Relaxed point defects in BaLiP (P63/mmc)

Each is one defect in a periodic cell, named by the atoms that it adds and removes. Nearby atoms may have rearranged, and its site needn't be the most stable one. Unless it was free, the lattice is the bulk crystal's, which may come from another functional.

One P vacancy (Ba16Li16P15, charge +1), loosely relaxed in r2SCAN:
47
Lattice="-6.7774 -3.9129 -8.7195 -6.7774 -3.9129 8.7195 -11.2956 3.9129 0" pbc="T T T"
Li -9.13 -2.665 -6.544
Li -13.541 -2.599 -6.538
P -15.827 -1.297 -6.543
P -11.275 -1.298 -6.535
Ba -11.307 -3.923 -4.355
Ba -18.084 -0.062 -4.325
Ba -13.55 -0.007 -4.346
Ba -9.082 0.038 -4.321
P -22.584 -2.611 -2.166
P -18.053 -2.599 -2.181
P -13.558 -2.617 -2.165
P -9.035 -2.609 -2.198
P -4.526 -2.61 -2.199
Li -20.326 -1.322 -2.182
Li -15.799 -1.297 -2.183
Li -11.311 -1.31 -2.174
Li -6.776 -1.307 -2.217
P -11.312 1.293 -2.182
Li -13.565 2.596 -2.187
Li -13.556 -5.217 -2.148
Ba -20.335 -3.916 0.003
Ba -15.87 -3.894 -0.038
Ba -11.238 -3.889 -0.045
Ba -6.773 -3.888 0.01
Ba -13.558 0.006 -0.016
Ba -9.018 -0.008 0.007
Ba -4.532 -0.007 -0.008
Ba -11.282 3.852 -0.044
Li -13.555 -2.506 2.146
P -9.061 -5.216 2.185
Li -22.503 -2.662 2.214
Li -18.088 -2.61 2.178
Li -9.042 -2.613 2.177
P -15.813 -1.321 2.181
P -11.304 -1.329 2.169
P -6.777 -1.306 2.179
P -2.242 -1.292 2.171
Li -15.798 1.31 2.177
Li -11.302 1.29 2.176
Ba -6.775 -3.896 4.348
Ba -9.012 -0.01 4.346
Ba -11.244 -3.878 4.402
Ba -13.555 -0.003 4.354
P -13.553 -2.604 6.52
Li -15.793 -1.294 6.536
Li -11.306 -1.293 6.541
P -9.034 -2.609 6.555

One P vacancy (Ba16Li16P15, charge +2, atomic moments summing to 0.2 μB), relaxed in r2SCAN:
47
Lattice="-6.7774 -3.9129 -8.7195 -6.7774 -3.9129 8.7195 -11.2956 3.9129 0" pbc="T T T"
Li -9.277 -2.749 -6.542
Li -13.526 -2.602 -6.542
P -15.834 -1.3 -6.542
P -11.268 -1.291 -6.536
Ba -11.327 -3.932 -4.322
Ba -18.076 -0.11 -4.286
Ba -13.53 -0.029 -4.324
Ba -9.134 0.06 -4.281
Li -13.563 -5.224 -2.152
P -18.057 -2.601 -2.182
P -9.035 -2.608 -2.204
P -4.532 -2.608 -2.238
Li -20.327 -1.318 -2.165
Li -15.794 -1.294 -2.182
Li -6.786 -1.311 -2.212
P -11.298 1.301 -2.182
Li -13.564 2.597 -2.214
P -11.298 -6.519 -2.13
P -13.56 -2.623 -2.126
Li -11.309 -1.309 -2.148
Ba -15.908 -3.863 -0.076
Ba -11.196 -3.863 -0.076
Ba -11.291 3.796 -0.082
Ba -20.323 -3.934 -0.027
Ba -6.765 -3.89 0.01
Ba -13.566 0.033 -0.04
Ba -9.012 -0.002 0.009
Ba -4.55 -0.02 -0.042
Li -13.56 -2.338 2.15
P -9.065 -5.208 2.188
Li -22.358 -2.75 2.208
Li -18.1 -2.607 2.175
Li -9.032 -2.608 2.177
Li -4.496 -2.589 2.18
P -15.819 -1.326 2.179
P -11.3 -1.337 2.167
P -6.772 -1.303 2.178
P -2.233 -1.29 2.172
Li -11.307 1.278 2.18
Ba -6.766 -3.893 4.347
Ba -9.009 -0.003 4.346
Ba -11.201 -3.853 4.433
Ba -13.566 0.016 4.384
P -13.552 -2.614 6.485
Li -15.789 -1.292 6.537
Li -11.304 -1.296 6.522
P -9.034 -2.61 6.562

One Ba vacancy (Ba15Li16P16, charge -2), relaxed in r2SCAN:
47
Lattice="-6.7774 -3.9129 -8.7195 -6.7774 -3.9129 8.7195 -11.2956 3.9129 0" pbc="T T T"
Li -8.771 -2.752 -6.773
Li -13.537 -2.6 -6.553
P -11.285 -1.304 -6.6
P -15.757 -1.339 -6.456
Ba -11.313 -3.884 -4.359
Ba -6.778 -3.907 -4.387
Ba -13.594 0.071 -4.362
P -22.52 -2.572 -2.29
P -11.309 1.223 -2.288
Li -9.021 -5.209 -2.23
P -18.062 -2.594 -2.152
P -9.03 -2.605 -2.161
Li -15.803 -1.313 -2.156
Li -11.31 -1.308 -2.181
Li -6.779 -1.282 -2.16
P -13.554 -2.606 -2.136
P -4.519 -2.605 -2.12
Li -13.548 -5.537 -1.936
Li -13.253 2.78 -1.89
Ba -15.789 -3.964 -0.007
Ba -20.377 -3.918 -0.01
Ba -11.315 -3.934 -0.02
Ba -6.78 -3.911 -0.005
Ba -13.528 0.031 0.009
Ba -4.466 0.014 0.001
Ba -9.065 0.054 -0.003
Li -11.596 -6.687 1.879
Li -11.301 1.615 1.936
P -9.036 -5.214 2.112
Li -9.046 -2.594 2.145
P -11.296 -1.298 2.131
P -6.785 -1.312 2.142
Li -18.068 -2.624 2.151
Li -13.537 -2.598 2.173
Li -4.533 -2.608 2.218
P -15.819 -1.301 2.152
P -13.54 -5.129 2.276
P -2.329 -1.336 2.284
Ba -11.249 -3.975 4.354
Ba -15.813 -3.909 4.357
Ba -6.783 -3.917 4.377
Ba -13.532 -0.021 4.353
Ba -9.035 0 4.357
P -9.091 -2.568 6.446
Li -11.312 -1.306 6.541
P -13.563 -2.602 6.593
Li -16.082 -1.154 6.771

One interstitial P atom (Ba16Li16P17, charge +1, atomic moments summing to 0.9 μB), loosely relaxed in r2SCAN:
49
Lattice="-6.7774 -3.9129 -8.7195 -6.7774 -3.9129 8.7195 -11.2956 3.9129 0" pbc="T T T"
Li -13.589 -2.618 -6.568
P -15.826 -1.342 -6.508
P -11.288 -1.288 -6.515
Li -9.063 -2.554 -6.393
Ba -11.339 -3.706 -4.428
Ba -13.611 0.003 -4.368
Ba -15.742 -3.959 -4.291
Ba -18.002 0.025 -4.345
P -22.396 -2.546 -2.853
Li -20.213 -1.256 -2.314
P -18.052 -2.643 -2.182
P -9.041 -2.597 -2.172
Li -15.818 -1.336 -2.151
Li -6.795 -1.311 -2.154
Li -11.307 -1.249 -2.177
Li -13.585 2.567 -2.215
P -13.532 -2.626 -2.121
P -15.81 1.291 -2.127
P -11.322 1.319 -2.141
Li -13.506 -5.304 -2.039
P -11.573 -6.658 -0.877
Ba -15.777 -3.958 0.018
Ba -4.549 -0.057 0.028
Ba -18.055 -0.003 0.021
Ba -13.612 -0.036 0.035
Ba -9.034 0.028 0.019
Ba -20.111 -3.968 0.072
Ba -11.232 -3.689 0.064
Ba -11.7 3.657 0.233
Li -22.632 -2.635 1.873
P -13.595 -5.232 2.243
Li -13.581 -2.681 2.169
Li -18.028 -2.62 2.207
Li -8.996 -2.594 2.218
P -20.323 -1.309 2.194
P -15.807 -1.333 2.196
P -11.257 -1.33 2.214
P -6.775 -1.311 2.199
Li -11.236 1.234 2.321
Li -15.834 1.271 2.356
P -13.625 2.557 2.395
Ba -11.304 -4.004 4.347
Ba -13.376 -0.177 4.284
Ba -18.169 -0.076 4.325
Ba -15.8 -3.839 4.437
P -9.009 -2.662 6.563
P -13.547 -2.593 6.609
Li -11.248 -1.358 6.559
Li -15.843 -1.24 6.694

One interstitial P atom (Ba16Li16P17, charge +3), loosely relaxed in r2SCAN:
49
Lattice="-6.7774 -3.9129 -8.7195 -6.7774 -3.9129 8.7195 -11.2956 3.9129 0" pbc="T T T"
P -6.817 -3.919 -6.789
Li -13.28 -2.764 -6.596
P -11.306 -1.311 -6.564
Li -9.134 -2.585 -6.527
P -16.217 -1.106 -6.378
Ba -13.556 -0.049 -4.364
Ba -15.836 -3.896 -4.337
Ba -11.248 -3.848 -4.28
Ba -9.048 -0.047 -4.346
Ba -6.772 -3.89 -3.765
Li -13.548 -5.13 -2.369
P -22.511 -2.574 -2.384
P -11.288 1.206 -2.376
Li -13.624 2.552 -2.385
P -13.548 -2.611 -2.151
Li -11.305 -1.332 -2.157
Li -20.355 -1.322 -2.076
Li -15.758 -1.337 -2.053
P -18.063 -2.665 -2.021
P -9.072 -2.574 -1.985
Li -6.778 -1.225 -2.028
P -15.768 1.329 -2.034
Ba -13.497 0.04 -0.082
Ba -4.433 0.016 -0.075
Ba -11.317 -3.951 0
Ba -20.354 -3.909 0.001
Ba -15.793 -3.945 -0.015
Ba -9.079 0.028 -0.009
Ba -18.077 -0.015 0.093
P -9.076 -5.24 2.188
Li -18.071 -2.647 2.168
Li -9.062 -2.598 2.165
Li -13.542 -2.296 2.165
P -15.751 -1.303 2.176
P -11.3 -1.316 2.167
P -6.74 -1.266 2.189
Li -15.9 1.247 2.209
Li -11.33 1.212 2.244
Li -11.246 -6.492 2.263
P -13.584 -5.652 2.338
P -1.922 -1.102 2.372
Ba -18.092 -0.025 4.216
Ba -11.312 -3.896 4.373
Ba -13.474 0.011 4.44
Li -15.705 -1.372 6.328
P -9.089 -2.574 6.375
P -13.538 -2.606 6.571
Li -11.302 -1.3 6.574
Ba -18.034 -0.039 7.865

One interstitial P atom (Ba16Li16P17, charge -1), loosely relaxed in r2SCAN:
49
Lattice="-6.7774 -3.9129 -8.7195 -6.7774 -3.9129 8.7195 -11.2956 3.9129 0" pbc="T T T"
P -16.209 -0.824 -7.428
P -11.336 -1.286 -6.559
Li -9.093 -2.545 -6.514
Li -13.493 -2.753 -6.348
P -15.619 -1.796 -5.646
Ba -18.043 0.012 -4.5
Ba -13.504 0.07 -4.353
Ba -11.285 -3.869 -4.332
Li -15.836 -1.317 -2.46
P -11.334 -6.46 -2.269
Li -9.035 -5.176 -2.23
Li -13.524 -5.149 -2.179
P -9.06 -2.574 -2.188
P -4.569 -2.591 -2.196
Li -6.842 -1.292 -2.18
Li -2.367 -1.327 -2.248
P -11.352 1.329 -2.212
P -18.125 -2.601 -2.14
P -13.56 -2.6 -2.088
Li -11.3 -1.254 -2.14
Ba -6.774 -3.894 -0.068
Ba -20.305 -3.842 -0.005
Ba -15.85 -3.83 0.011
Ba -11.293 -3.849 -0.034
Ba -13.574 0.049 -0.003
Ba -4.606 -0.011 0.03
Ba -9.054 0.079 0.142
Li -11.427 -6.323 1.982
Li -13.6 -2.561 2.138
Li -9.049 -2.616 2.144
P -9.087 -5.191 2.186
P -13.65 -5.111 2.184
Li -18.098 -2.573 2.175
Li -4.54 -2.602 2.214
P -6.772 -1.371 2.171
P -15.849 -1.277 2.176
P -11.336 -1.292 2.153
P -2.307 -1.271 2.202
Li -11.206 1.41 2.176
Ba -11.392 -3.913 4.326
Ba -18.061 -0.008 4.342
Ba -15.836 -3.845 4.415
Ba -13.559 0.03 4.358
Ba -9.09 -0.285 4.573
P -9.193 -2.655 6.541
P -13.605 -2.59 6.556
Li -11.411 -1.315 6.608
Li -15.877 -1.25 6.8
Ba -7.083 -3.737 8.494

One interstitial P atom (Ba16Li16P17, charge +2, atomic moments summing to 0.5 μB), loosely relaxed in r2SCAN:
49
Lattice="-6.7774 -3.9129 -8.7195 -6.7774 -3.9129 8.7195 -11.2956 3.9129 0" pbc="T T T"
Li -13.574 -2.611 -6.605
P -15.831 -1.315 -6.569
P -11.294 -1.292 -6.496
Li -9.085 -2.562 -6.359
Ba -11.357 -3.759 -4.404
Ba -13.594 -0.012 -4.373
Ba -17.979 0.052 -4.377
Ba -15.749 -3.958 -4.311
P -22.216 -2.606 -2.678
Li -20.129 -1.208 -2.376
Li -13.589 2.566 -2.259
P -18.039 -2.647 -2.214
P -9.029 -2.592 -2.198
Li -11.303 -1.259 -2.202
P -11.326 1.309 -2.153
P -13.546 -2.637 -2.118
Li -15.822 -1.321 -2.141
Li -6.796 -1.31 -2.148
P -15.806 1.292 -2.122
Li -13.603 -5.256 -1.966
P -11.676 -6.649 -0.799
Ba -15.807 -3.958 0.045
Ba -20.12 -3.94 0.04
Ba -6.76 -3.9 0.029
Ba -13.607 -0.052 0.023
Ba -9.039 0.002 0.016
Ba -4.552 -0.038 0.022
Ba -11.196 -3.684 0.057
Ba -0.488 -0.273 0.222
Li -22.618 -2.627 1.857
Li -13.577 -2.699 2.128
P -13.602 -5.246 2.201
P -9.022 -5.208 2.214
Li -18.045 -2.62 2.232
P -15.807 -1.335 2.185
P -11.254 -1.331 2.207
P -6.775 -1.309 2.205
Li -8.982 -2.612 2.26
Li -11.246 1.242 2.321
Li -15.83 1.266 2.31
P -13.635 2.546 2.432
Ba -13.379 -0.2 4.243
Ba -11.308 -4.005 4.334
Ba -15.805 -3.833 4.433
Ba -18.108 -0.041 4.361
P -9.015 -2.65 6.542
Li -11.254 -1.348 6.535
P -13.548 -2.592 6.62
Li -15.853 -1.261 6.749

One interstitial P atom (Ba16Li16P17, charge +4, atomic moments summing to 0.4 μB), loosely relaxed in r2SCAN:
49
Lattice="-6.7774 -3.9129 -8.7195 -6.7774 -3.9129 8.7195 -11.2956 3.9129 0" pbc="T T T"
P -6.829 -3.937 -6.601
Li -13.222 -2.789 -6.578
Li -9.18 -2.575 -6.57
P -11.309 -1.3 -6.554
P -16.271 -1.088 -6.513
Ba -13.549 -0.027 -4.351
Ba -15.822 -3.915 -4.331
Ba -11.261 -3.854 -4.251
Ba -9.055 -0.048 -4.333
Ba -6.784 -3.876 -3.67
P -11.284 1.232 -2.368
Li -13.553 -5.139 -2.329
P -22.53 -2.586 -2.348
Li -13.604 2.566 -2.348
P -13.548 -2.61 -2.174
Li -11.307 -1.32 -2.17
P -15.762 1.332 -2.052
P -18.057 -2.66 -2.05
P -9.077 -2.575 -1.998
Li -20.38 -1.337 -2.049
Li -15.744 -1.347 -2.045
Li -6.777 -1.206 -2.01
Ba -13.491 0.01 -0.111
Ba -4.463 0.028 -0.106
Ba -20.326 -3.908 -0.019
Ba -15.811 -3.927 -0.03
Ba -11.303 -3.917 -0.016
Ba -9.08 0.005 -0.029
Ba -18.086 -0.013 0.123
Li -11.22 -6.478 2.208
P -13.596 -5.715 2.207
Li -18.072 -2.642 2.187
Li -9.06 -2.599 2.16
Li -13.538 -2.247 2.176
P -20.369 -1.329 2.182
P -15.754 -1.301 2.177
P -11.293 -1.325 2.178
P -6.739 -1.265 2.182
P -1.897 -1.095 2.23
Li -15.918 1.239 2.203
Li -11.335 1.162 2.223
Ba -18.092 -0.015 4.231
Ba -11.287 -3.898 4.38
Ba -13.485 0.001 4.46
Li -15.715 -1.367 6.349
P -9.068 -2.576 6.407
P -13.534 -2.603 6.548
Li -11.289 -1.304 6.555
Ba -18.023 -0.034 7.973

One interstitial Li atom (Ba16Li17P16, charge +1), loosely relaxed in r2SCAN:
49
Lattice="-6.7774 -3.9129 -8.7195 -6.7774 -3.9129 8.7195 -11.2956 3.9129 0" pbc="T T T"
Li -9.04 -2.613 -6.563
Li -6.775 -3.911 -6.542
Li -13.563 -2.606 -6.545
P -15.92 -1.252 -6.527
P -11.305 -1.311 -6.54
Ba -15.826 -3.887 -4.366
Ba -11.255 -3.894 -4.371
Ba -9.018 -0.051 -4.368
Ba -13.582 -0.018 -4.373
Ba -6.768 -3.906 -3.882
Li -13.549 -5.154 -2.31
P -22.566 -2.601 -2.289
P -11.281 1.281 -2.299
Li -13.598 2.582 -2.286
P -13.544 -2.607 -2.184
Li -11.302 -1.315 -2.184
P -18.069 -2.636 -2.096
P -9.041 -2.594 -2.069
Li -20.375 -1.336 -2.079
P -15.789 1.316 -2.078
Li -15.751 -1.34 -2.05
Li -6.77 -1.234 -2.026
Ba -20.35 -3.929 0.004
Ba -15.797 -3.935 0.002
Ba -11.322 -3.934 0.009
Ba -13.514 0.018 0.007
Ba -9.073 0.037 0.002
Ba -4.482 0.021 0.005
Ba -18.064 -0.008 0.127
P -13.562 -5.342 2.162
Li -22.581 -2.61 2.175
Li -18.066 -2.65 2.186
Li -13.552 -2.624 2.181
Li -9.065 -2.591 2.169
P -20.348 -1.319 2.178
P -15.766 -1.32 2.181
P -11.302 -1.316 2.178
P -6.764 -1.264 2.175
Li -15.747 1.338 2.176
Li -11.295 1.299 2.201
P -13.445 2.668 2.178
Ba -18.067 -0.006 4.229
Ba -11.318 -3.932 4.348
Ba -13.514 0.012 4.348
Li -15.745 -1.343 6.379
P -13.546 -2.609 6.538
P -9.054 -2.596 6.451
Li -11.3 -1.311 6.534
Ba -18.052 -0.013 8.237

One interstitial Ba atom (Ba17Li16P16, charge +2), loosely relaxed in r2SCAN:
49
Lattice="-6.7774 -3.9129 -8.7195 -6.7774 -3.9129 8.7195 -11.2956 3.9129 0" pbc="T T T"
Li -13.526 -2.671 -6.552
Li -9.038 -2.623 -6.569
P -11.238 -1.369 -6.603
P -15.806 -1.382 -6.34
Li -15.789 1.245 -4.904
Ba -11.287 -3.969 -4.42
Ba -18.33 -0.156 -4.356
Ba -13.306 -0.195 -4.4
Li -13.656 2.53 -2.627
Li -15.815 -1.314 -2.411
Li -6.772 -1.336 -2.39
P -15.847 1.271 -2.413
Li -11.222 -1.236 -2.274
Li -13.526 -5.237 -2.157
P -18.054 -2.64 -2.192
P -13.547 -2.637 -2.217
P -9.041 -2.595 -2.195
P -11.297 1.29 -2.246
P -22.585 -2.622 -2.142
Li -20.382 -1.361 -2.075
Ba -19.971 -4.148 -0.156
Ba -11.278 -3.49 -0.168
Ba -11.722 3.649 -0.243
Ba -4.539 -0.09 -0.107
Ba -18.051 -0.016 -0.068
Ba -13.623 0.001 -0.115
Ba -15.756 -3.917 -0.03
Ba -8.99 0.04 -0.023
Ba -22.64 -2.643 0.995
Li -13.578 -2.58 2.131
Li -9.008 -2.62 2.15
P -15.817 -1.301 2.119
P -6.77 -1.332 2.098
P -11.308 -1.241 2.102
Li -15.834 1.281 2.114
Li -11.298 1.296 2.143
P -13.618 2.558 2.118
Li -18.049 -2.599 2.159
P -13.62 -5.186 2.367
P -20.303 -1.294 2.402
Ba -15.813 -3.868 4.333
Ba -11.342 -3.666 4.295
Ba -8.995 -0.064 4.32
Ba -18.006 0.032 4.311
Ba -13.588 -0.004 4.293
Li -11.203 -1.3 6.438
P -13.533 -2.6 6.497
P -9.049 -2.616 6.47
Li -15.808 -1.284 6.551

One interstitial Ba atom (Ba17Li16P16, charge +1, atomic moments summing to 0.3 μB), loosely relaxed in r2SCAN:
49
Lattice="-6.7774 -3.9129 -8.7195 -6.7774 -3.9129 8.7195 -11.2956 3.9129 0" pbc="T T T"
Li -9.033 -2.622 -6.588
P -11.24 -1.376 -6.6
Li -13.532 -2.673 -6.514
P -15.817 -1.364 -6.169
Li -15.795 1.23 -4.947
Ba -11.277 -3.955 -4.417
Ba -13.306 -0.187 -4.41
Ba -7.038 -4.058 -4.343
Li -13.654 2.531 -2.602
Li -15.824 -1.311 -2.464
Li -6.774 -1.32 -2.364
P -15.842 1.282 -2.431
P -11.315 1.277 -2.275
P -11.284 -6.484 -2.244
P -18.069 -2.646 -2.21
P -13.539 -2.629 -2.216
P -9.039 -2.577 -2.199
Li -11.22 -1.243 -2.25
Li -13.509 -5.237 -2.144
Li -20.389 -1.356 -2.076
Ba -11.701 3.633 -0.239
Ba -19.987 -4.165 -0.149
Ba -11.26 -3.54 -0.137
Ba -4.536 -0.088 -0.106
Ba -18.07 -0.019 -0.07
Ba -13.64 -0.007 -0.109
Ba -15.757 -3.925 -0.03
Ba -8.996 0.138 -0.002
Ba -22.63 -2.723 0.918
Li -18.052 -2.607 2.132
Li -13.582 -2.576 2.136
Li -8.995 -2.596 2.124
P -15.818 -1.306 2.097
P -6.771 -1.325 2.099
P -11.31 -1.24 2.1
Li -15.836 1.282 2.123
P -13.618 2.554 2.119
Li -11.307 1.289 2.209
P -13.603 -5.191 2.338
P -20.313 -1.298 2.334
Ba -15.793 -3.857 4.338
Ba -11.323 -3.686 4.272
Ba -8.999 -0.073 4.343
Ba -18.002 0.01 4.303
Ba -13.611 -0.01 4.314
Li -11.209 -1.313 6.432
P -13.52 -2.61 6.453
P -9.039 -2.63 6.469
Li -15.807 -1.236 6.666

P in place of one Li atom (Ba16Li15P17, charge +2), loosely relaxed in r2SCAN:
48
Lattice="-6.7774 -3.9129 -8.7195 -6.7774 -3.9129 8.7195 -11.2956 3.9129 0" pbc="T T T"
Li -9.055 -2.619 -6.613
P -15.809 -1.322 -6.565
P -11.32 -1.311 -6.561
Li -13.576 -2.604 -6.463
Ba -6.788 -3.908 -4.491
Ba -11.305 -3.916 -4.365
Ba -13.533 -0.015 -4.409
Ba -15.839 -3.911 -4.317
P -8.755 -2.451 -2.294
P -4.829 -2.458 -2.285
Li -13.562 -5.228 -2.206
P -18.099 -2.663 -2.18
P -22.524 -2.62 -2.197
P -13.524 -2.553 -2.188
Li -20.226 -1.37 -2.185
Li -15.928 -1.328 -2.178
Li -11.291 -1.196 -2.166
Li -2.319 -1.226 -2.186
P -11.35 1.302 -2.183
P -6.798 -1.318 -1.9
Ba -20.338 -3.887 0.04
Ba -15.828 -3.92 -0.041
Ba -11.328 -3.937 0.015
Ba -13.534 -0.014 0.03
Ba -6.785 -3.87 0.14
Ba -8.996 -0.04 0.128
Ba -4.583 -0.047 0.121
P -13.558 -5.224 2.083
Li -22.597 -2.639 2.138
Li -18.061 -2.599 2.145
Li -13.578 -2.61 2.109
P -20.339 -1.313 2.146
P -15.814 -1.304 2.146
P -11.312 -1.321 2.136
Li -11.283 1.3 2.16
P -13.581 2.585 2.168
Li -9.054 -2.619 2.277
P -6.777 -1.304 2.345
Li -15.814 1.279 2.278
Ba -15.821 -3.913 4.232
Ba -11.339 -3.931 4.251
Ba -13.541 0.001 4.312
Ba -18.08 -0.027 4.398
P -13.575 -2.948 6.423
P -9.075 -2.637 6.533
Li -15.884 -1.387 6.552
Li -11.259 -1.401 6.556
Ba -18.087 -0.012 8.687

P in place of one Li atom (Ba16Li15P17, charge +4), loosely relaxed in r2SCAN:
48
Lattice="-6.7774 -3.9129 -8.7195 -6.7774 -3.9129 8.7195 -11.2956 3.9129 0" pbc="T T T"
Li -9.026 -2.61 -6.551
Li -13.58 -2.614 -6.48
P -15.821 -1.311 -6.541
P -11.31 -1.315 -6.514
Ba -18.051 -0.064 -4.528
Ba -11.37 -3.965 -4.394
Ba -13.525 -0.035 -4.426
Li -13.574 -5.232 -2.184
P -18.102 -2.675 -2.174
P -22.529 -2.616 -2.178
P -13.525 -2.557 -2.187
P -8.63 -2.378 -2.181
P -4.933 -2.389 -2.183
Li -20.245 -1.42 -2.192
Li -15.904 -1.419 -2.173
P -6.784 -1.309 -2.182
Li -11.341 -1.177 -2.172
Li -2.258 -1.202 -2.186
P -11.364 1.309 -2.19
Ba -11.375 -3.957 0.029
Ba -15.814 -3.936 -0.018
Ba -13.52 -0.015 0.045
Ba -20.345 -3.877 0.063
Ba -18.083 -0.086 0.16
Ba -9.078 0.046 0.162
Ba -4.472 0.029 0.164
Li -22.605 -2.635 2.118
Li -13.583 -2.613 2.124
P -20.345 -1.318 2.146
P -11.327 -1.323 2.138
P -13.556 -5.227 2.155
Li -18.072 -2.613 2.176
Li -9.029 -2.604 2.184
P -15.804 -1.302 2.176
P -6.783 -1.306 2.199
Li -15.828 1.277 2.227
Li -11.297 1.3 2.177
P -13.581 2.584 2.216
Ba -15.892 -3.883 4.195
Ba -11.241 -3.894 4.189
Ba -13.549 0.033 4.305
Ba -6.795 -3.909 4.369
Ba -9.041 -0.019 4.376
P -13.567 -3.079 6.535
P -9.069 -2.632 6.538
Li -11.202 -1.361 6.542
Li -15.956 -1.33 6.522
Ba -6.793 -3.914 8.699

P in place of one Li atom (Ba16Li15P17, charge -2), loosely relaxed in r2SCAN:
48
Lattice="-6.7774 -3.9129 -8.7195 -6.7774 -3.9129 8.7195 -11.2956 3.9129 0" pbc="T T T"
Li -9.103 -2.639 -6.66
Li -13.552 -2.591 -6.571
P -11.299 -1.322 -6.587
P -15.787 -1.294 -6.545
Ba -11.329 -3.911 -4.416
Ba -13.505 0.008 -4.379
Ba -6.781 -3.827 -4.315
Ba -8.936 -0.043 -4.278
P -11.335 -6.499 -2.194
Li -13.566 -5.222 -2.185
P -9.308 -2.759 -2.188
P -13.556 -2.653 -2.174
P -18.028 -2.52 -2.205
P -7.39 -1.713 -2.196
Li -20.364 -1.385 -2.204
Li -15.735 -1.31 -2.195
Li -11.385 -1.284 -2.159
P -15.429 1.167 -2.185
P -11.19 1.3 -2.159
Li -13.427 2.594 -2.18
Ba -4.739 -0.153 -0.2
Ba -6.762 -3.843 -0.062
Ba -8.944 -0.06 -0.075
Ba -20.298 -3.874 0.017
Ba -15.837 -3.909 0.001
Ba -13.534 -0.02 0.033
Ba -11.289 3.893 0.003
Ba -11.313 -3.941 0.054
P -13.571 -5.23 2.076
P -2.272 -1.288 2.143
P -9.055 -5.218 2.229
Li -22.575 -2.618 2.208
Li -18.042 -2.6 2.187
Li -13.55 -2.616 2.179
Li -4.523 -2.61 2.176
P -15.814 -1.314 2.185
P -11.281 -1.324 2.204
Li -11.256 1.317 2.16
Li -9.094 -2.654 2.297
P -6.794 -1.314 2.281
Ba -18.077 -0.027 4.35
Ba -13.555 0.023 4.318
Ba -9.054 0.012 4.349
Ba -11.541 -4.034 4.556
P -9.043 -2.613 6.537
P -13.487 -2.21 6.539
Li -15.776 -1.228 6.549
Li -11.249 -1.191 6.536

P in place of one Li atom (Ba16Li15P17, charge +3, atomic moments summing to 0.4 μB), loosely relaxed in r2SCAN:
48
Lattice="-6.7774 -3.9129 -8.7195 -6.7774 -3.9129 8.7195 -11.2956 3.9129 0" pbc="T T T"
Li -9.039 -2.613 -6.588
Li -13.58 -2.607 -6.473
P -15.817 -1.315 -6.545
P -11.314 -1.315 -6.538
Ba -18.068 -0.024 -4.515
Ba -11.339 -3.944 -4.383
Ba -13.523 -0.028 -4.426
Ba -15.833 -3.914 -4.336
Li -13.565 -5.229 -2.195
P -18.103 -2.67 -2.174
P -22.524 -2.619 -2.19
P -13.524 -2.553 -2.193
P -8.693 -2.416 -2.228
P -4.881 -2.424 -2.221
Li -20.234 -1.39 -2.191
Li -15.919 -1.368 -2.178
Li -11.313 -1.186 -2.17
Li -2.289 -1.213 -2.186
P -11.359 1.304 -2.187
P -6.791 -1.316 -2.042
Ba -15.821 -3.919 -0.026
Ba -11.347 -3.948 0.019
Ba -13.53 -0.017 0.046
Ba -20.346 -3.883 0.054
Ba -4.529 -0.008 0.142
Ba -18.077 -0.03 0.157
Ba -9.04 0.009 0.153
P -13.556 -5.224 2.11
Li -22.6 -2.637 2.126
Li -13.579 -2.611 2.119
P -11.319 -1.321 2.143
Li -18.062 -2.611 2.161
Li -9.045 -2.615 2.233
P -20.343 -1.319 2.154
P -15.807 -1.302 2.167
Li -15.821 1.276 2.248
Li -11.293 1.304 2.169
P -13.583 2.587 2.193
P -6.781 -1.306 2.267
Ba -15.851 -3.895 4.203
Ba -11.299 -3.915 4.219
Ba -13.55 0.017 4.302
Ba -18.078 -0.018 4.38
P -13.573 -3.016 6.49
P -9.071 -2.633 6.533
Li -15.918 -1.366 6.534
Li -11.234 -1.383 6.548
Ba -18.078 -0.009 8.692

P in place of one Li atom (Ba16Li15P17, charge +1, atomic moments summing to 0.5 μB), relaxed in r2SCAN:
48
Lattice="-6.7774 -3.9129 -8.7195 -6.7774 -3.9129 8.7195 -11.2956 3.9129 0" pbc="T T T"
Li -9.074 -2.631 -6.647
Li -13.576 -2.598 -6.487
P -15.812 -1.306 -6.545
P -11.308 -1.312 -6.545
Ba -11.314 -3.922 -4.372
Ba -6.794 -3.837 -4.444
Ba -13.527 -0.015 -4.403
Ba -15.84 -3.91 -4.338
Li -13.568 -5.229 -2.185
P -22.549 -2.621 -2.186
P -18.095 -2.632 -2.188
P -13.54 -2.571 -2.177
P -8.943 -2.561 -2.181
P -4.64 -2.559 -2.18
Li -20.264 -1.345 -2.188
Li -15.891 -1.317 -2.194
P -6.794 -1.32 -2.184
Li -2.305 -1.253 -2.188
Li -11.294 -1.231 -2.177
P -11.324 1.291 -2.17
Ba -20.329 -3.889 0.038
Ba -15.838 -3.907 -0.033
Ba -11.315 -3.932 0.005
Ba -13.546 -0.01 0.032
Ba -11.303 3.888 -0.029
Ba -6.776 -3.837 0.087
Ba -8.974 -0.056 0.078
Ba -4.616 -0.064 0.064
P -13.561 -5.23 2.036
Li -22.59 -2.637 2.123
Li -13.571 -2.605 2.097
Li -18.051 -2.599 2.177
P -20.345 -1.316 2.175
P -15.818 -1.313 2.176
P -11.312 -1.321 2.168
Li -11.28 1.308 2.175
P -13.572 2.597 2.181
Li -9.072 -2.634 2.281
P -6.788 -1.309 2.315
Li -15.814 1.282 2.257
Ba -15.743 -3.959 4.27
Ba -11.399 -3.971 4.292
Ba -13.555 0.008 4.322
Ba -18.076 -0.034 4.385
P -13.568 -2.741 6.536
P -9.076 -2.636 6.538
Li -15.86 -1.369 6.546
Li -11.271 -1.375 6.543
